Relaxed surfaces of Zr5NiSb3 (P63/mcm)

Miller indices refer to the conventional cell with roughly a = 8.6 Å, c = 5.8 Å. A slab's termination, or an adsorbate's site, needn't be the most stable one. Unless it was free, the lattice is the bulk crystal's, which may come from another functional.

A (10-10) slab (2 Ni, 6 Sb and 10 Zr atoms), relaxed in RPBE:
18
Lattice="5.8422 0 0 0 8.6871 0 0 0 20.841" pbc="T T F"
Sb 1.461 2.551 7.375
Sb 4.382 6.136 7.375
Zr 0 0 8.03
Zr 2.921 0 8.03
Zr 4.382 3.305 8.507
Zr 1.461 5.382 8.507
Sb 4.382 1.034 10.42
Zr 1.461 2.102 10.42
Ni 0 4.344 10.42
Ni 2.921 4.344 10.42
Zr 4.382 6.585 10.42
Sb 1.461 7.653 10.42
Zr 4.382 3.305 12.334
Zr 1.461 5.382 12.334
Zr 0 0 12.811
Zr 2.921 0 12.811
Sb 1.461 2.551 13.466
Sb 4.382 6.136 13.466

A (10-10) slab with CO added as an adsorbate (1 C, 2 Ni, 1 O, 6 Sb and 10 Zr atoms), relaxed in RPBE with the first 12 atoms held:
20
Lattice="5.8422 0 0 0 8.6871 0 0 0 20.841" pbc="T T F"
Sb 1.461 2.551 6.125
Sb 4.382 6.136 6.125
Zr 0 0 6.78
Zr 2.921 0 6.78
Zr 4.382 3.305 7.257
Zr 1.461 5.382 7.257
Sb 4.382 1.034 9.17
Zr 1.461 2.102 9.17
Ni 0 4.344 9.17
Ni 2.921 4.344 9.17
Zr 4.382 6.585 9.17
Sb 1.461 7.653 9.17
Zr 4.381 3.278 11.101
Zr 1.46 5.48 11.228
Zr 0.044 8.629 11.652
Zr 2.876 8.628 11.653
Sb 1.461 2.59 12.161
Sb 4.381 6.067 12.178
C 1.459 6.97 12.709
O 1.459 8.045 13.424

A (10-10) slab with CO added as an adsorbate (1 C, 2 Ni, 1 O, 6 Sb and 10 Zr atoms), relaxed in RPBE with the first 12 atoms held:
20
Lattice="5.8422 0 0 0 8.6871 0 0 0 20.841" pbc="T T F"
Sb 1.461 2.551 6.125
Sb 4.382 6.136 6.125
Zr 0 0 6.78
Zr 2.921 0 6.78
Zr 4.382 3.305 7.257
Zr 1.461 5.382 7.257
Sb 4.382 1.034 9.17
Zr 1.461 2.102 9.17
Ni 0 4.344 9.17
Ni 2.921 4.344 9.17
Zr 4.382 6.585 9.17
Sb 1.461 7.653 9.17
Zr 4.384 3.286 11.072
Zr 1.46 5.41 11.108
Zr 5.841 0.023 11.706
Zr 2.955 8.68 11.657
Sb 1.504 2.612 12.15
Sb 4.37 6.06 12.156
C 4.218 0.389 13.331
O 5.251 0.479 13.973

A (10-10) slab (4 Ni, 12 Sb and 20 Zr atoms), relaxed in r2SCAN:
36
Lattice="5.7845 0 0 0 8.6132 0 0 0 28.2545" pbc="T T F"
Sb 1.446 2.528 7.386
Sb 4.338 6.085 7.386
Zr 0 0 8.039
Zr 2.892 0 8.039
Zr 4.338 3.251 8.509
Zr 1.446 5.362 8.509
Ni 0 4.307 10.32
Ni 2.892 4.307 10.32
Sb 4.338 0.986 10.425
Zr 1.446 2.106 10.399
Zr 4.338 6.507 10.399
Sb 1.446 7.627 10.425
Zr 4.338 3.235 12.297
Zr 1.446 5.378 12.297
Zr 0 0 12.893
Zr 2.892 0 12.893
Sb 1.446 2.62 13.303
Sb 4.338 5.993 13.303
Sb 4.338 1.686 14.952
Sb 1.446 6.927 14.952
Zr 0 4.307 15.361
Zr 2.892 4.307 15.361
Zr 1.446 1.071 15.957
Zr 4.338 7.542 15.957
Sb 1.446 3.32 17.829
Sb 4.338 5.293 17.829
Ni 0 0 17.934
Ni 2.892 0 17.934
Zr 4.338 2.201 17.856
Zr 1.446 6.413 17.856
Zr 1.446 1.056 19.746
Zr 4.338 7.557 19.746
Zr 0 4.307 20.216
Zr 2.892 4.307 20.216
Sb 4.338 1.779 20.868
Sb 1.446 6.835 20.868

A (11-20) slab (6 Ni, 18 Sb and 30 Zr atoms), relaxed in r2SCAN:
54
Lattice="5.7845 0 0 0 14.9185 0 0 0 28.0119" pbc="T T F"
Zr 4.338 0 7.964
Sb 4.338 3.001 7.959
Sb 4.338 11.917 7.959
Zr 1.446 2.132 8.686
Sb 4.338 7.459 8.682
Zr 1.446 12.786 8.686
Ni 0.275 0 9.547
Ni 2.618 0 9.547
Zr 2.916 4.99 9.727
Zr 5.761 4.99 9.727
Zr 2.916 9.929 9.727
Zr 5.761 9.929 9.727
Sb 1.446 7.459 10.595
Zr 4.338 1.837 10.772
Zr 4.338 13.082 10.772
Sb 1.446 2.928 11.397
Sb 1.446 11.991 11.397
Zr 4.338 7.459 11.817
Zr 1.446 0 11.907
Sb 4.338 4.538 12.326
Sb 4.338 10.38 12.326
Zr 1.446 5.591 12.898
Zr 1.446 9.328 12.898
Sb 4.338 0 13.069
Zr 0 2.488 14.006
Zr 2.892 2.488 14.006
Ni 0 7.459 14.006
Ni 2.892 7.459 14.006
Zr 0 12.43 14.006
Zr 2.892 12.43 14.006
Sb 1.446 0 14.943
Zr 4.338 5.591 15.114
Zr 4.338 9.328 15.114
Sb 1.446 4.538 15.686
Sb 1.446 10.38 15.686
Zr 4.338 0 16.105
Zr 1.446 7.459 16.195
Sb 4.338 2.928 16.615
Sb 4.338 11.991 16.615
Zr 1.446 1.837 17.24
Zr 1.446 13.082 17.24
Sb 4.338 7.459 17.417
Zr 0.024 4.99 18.285
Zr 2.868 4.99 18.285
Zr 0.024 9.929 18.285
Zr 2.868 9.929 18.285
Ni 3.167 0 18.465
Ni 5.51 0 18.465
Zr 4.338 2.132 19.326
Sb 1.446 7.459 19.33
Zr 4.338 12.786 19.326
Zr 1.446 0 20.048
Sb 1.446 3.001 20.053
Sb 1.446 11.917 20.053

A (0001) slab (8 Ni, 24 Sb and 40 Zr atoms), relaxed in r2SCAN:
72
Lattice="8.6132 0 0 0 14.9185 0 0 0 26.5691" pbc="T T F"
Zr 8.606 4.991 7.655
Zr 4.315 12.413 7.659
Ni 4.31 7.46 7.988
Sb 3.391 0.038 8.681
Sb 6.911 2.877 8.684
Sb 2.641 4.487 8.69
Sb 7.659 7.513 8.704
Sb 2.554 10.384 8.701
Sb 6.984 12 8.695
Zr 5.459 5.544 9.147
Zr 5.356 9.437 9.147
Zr 1.06 1.879 9.197
Zr 2.076 7.405 9.152
Zr 1.127 13.076 9.199
Zr 6.455 14.875 9.191
Zr 4.31 2.476 10.221
Zr 8.609 9.956 10.223
Zr 8.609 4.961 10.388
Zr 4.31 12.445 10.391
Ni 0 0.001 10.512
Ni 4.307 7.459 10.463
Sb 5.242 0.038 11.843
Sb 1.727 2.911 11.844
Sb 5.963 4.514 11.842
Sb 0.918 7.491 11.845
Sb 6.021 10.368 11.844
Sb 1.663 11.975 11.847
Zr 7.525 1.937 11.866
Zr 3.182 5.552 11.855
Zr 6.515 7.441 11.861
Zr 3.204 9.384 11.856
Zr 7.491 12.999 11.867
Zr 2.23 14.905 11.861
Ni 0.003 -0.001 13.307
Zr 4.31 2.488 13.296
Zr 8.61 4.971 13.273
Ni 4.304 7.46 13.262
Zr 8.609 9.944 13.292
Zr 4.311 12.434 13.277
Zr 6.404 0.018 14.709
Zr 1.125 1.908 14.714
Sb 6.956 2.945 14.727
Sb 2.58 4.548 14.725
Zr 5.395 5.523 14.703
Sb 7.678 7.421 14.726
Zr 2.076 7.473 14.708
Zr 5.429 9.379 14.702
Sb 2.644 10.403 14.722
Sb 6.899 12.01 14.725
Zr 1.102 12.994 14.713
Sb 3.388 14.886 14.725
Ni -0.001 0 16.106
Ni 4.306 7.458 16.058
Zr 4.311 2.498 16.181
Zr 8.61 9.933 16.179
Zr 8.61 4.983 16.348
Zr 4.311 12.422 16.346
Zr 2.231 0.055 17.417
Zr 7.46 1.916 17.422
Zr 3.247 5.58 17.372
Zr 6.465 7.503 17.378
Zr 3.179 9.302 17.37
Zr 7.564 12.94 17.422
Sb 1.665 2.973 17.879
Sb 6.008 4.583 17.885
Sb 0.915 7.421 17.888
Sb 5.936 10.378 17.875
Sb 1.752 11.994 17.868
Sb 5.261 14.865 17.865
Ni 8.61 -0.001 18.581
Zr 4.314 2.468 18.914
Zr 8.605 9.965 18.91

A (21-30) slab (8 Ni, 24 Sb and 40 Zr atoms), relaxed in r2SCAN:
72
Lattice="5.7845 0 0 0 22.7884 0 0 0 27.8388" pbc="T T F"
Sb 4.338 18.956 7.424
Zr 4.338 15.973 7.982
Zr 1.446 18.177 8.347
Sb 4.338 13.01 8.526
Zr 0.003 21.124 8.91
Zr 2.889 21.124 8.91
Sb 1.446 0.929 9.101
Zr 1.446 14.01 9.078
Ni 0.265 16.255 9.548
Ni 2.628 16.255 9.548
Sb 4.338 8.747 10.173
Sb 4.338 4.223 10.303
Zr 4.338 1.219 10.356
Zr 4.338 18.301 10.412
Zr 2.912 11.391 10.63
Zr 5.765 11.391 10.63
Sb 1.446 19.433 10.889
Zr 1.446 3.255 11.058
Zr 4.338 14.672 11.076
Sb 4.338 21.256 11.49
Zr 2.92 6.495 11.602
Zr 5.756 6.495 11.602
Zr 1.446 22.336 11.819
Sb 1.446 9.095 11.907
Sb 1.446 13.699 11.891
Zr 1.446 16.662 11.869
Ni 0.005 1.647 12.416
Ni 2.887 1.647 12.416
Sb 4.338 16.915 12.995
Sb 4.338 12.307 13.096
Zr 4.338 9.364 13.228
Zr 4.338 3.66 13.299
Zr 2.894 19.536 13.496
Zr 5.783 19.536 13.496
Sb 1.446 4.788 13.579
Zr 1.446 11.328 13.844
Zr 4.338 0.067 13.995
Sb 4.338 6.606 14.259
Zr 0.002 14.647 14.342
Zr 2.89 14.647 14.342
Zr 1.446 7.734 14.54
Zr 1.446 2.031 14.611
Sb 1.446 21.876 14.743
Sb 1.446 17.267 14.844
Ni 2.898 9.747 15.423
Ni 5.779 9.747 15.423
Sb 4.338 2.299 15.932
Sb 4.338 20.484 15.948
Zr 4.338 11.846 16.02
Zr 4.338 17.52 15.97
Zr 0.028 4.899 16.237
Zr 2.864 4.899 16.237
Sb 1.446 12.927 16.349
Zr 4.338 8.139 16.78
Zr 1.446 19.511 16.763
Sb 4.338 14.749 16.95
Zr 0.02 0.003 17.209
Zr 2.872 0.003 17.209
Zr 1.446 15.882 17.427
Sb 1.446 7.171 17.536
Zr 1.446 10.175 17.483
Sb 1.446 2.647 17.666
Ni 3.157 17.928 18.29
Ni 5.52 17.928 18.29
Sb 4.338 10.465 18.737
Zr 4.338 20.173 18.761
Zr 2.896 13.058 18.929
Zr 5.781 13.058 18.929
Sb 1.446 21.172 19.313
Zr 4.338 16.006 19.491
Zr 1.446 18.21 19.856
Sb 1.446 15.227 20.415
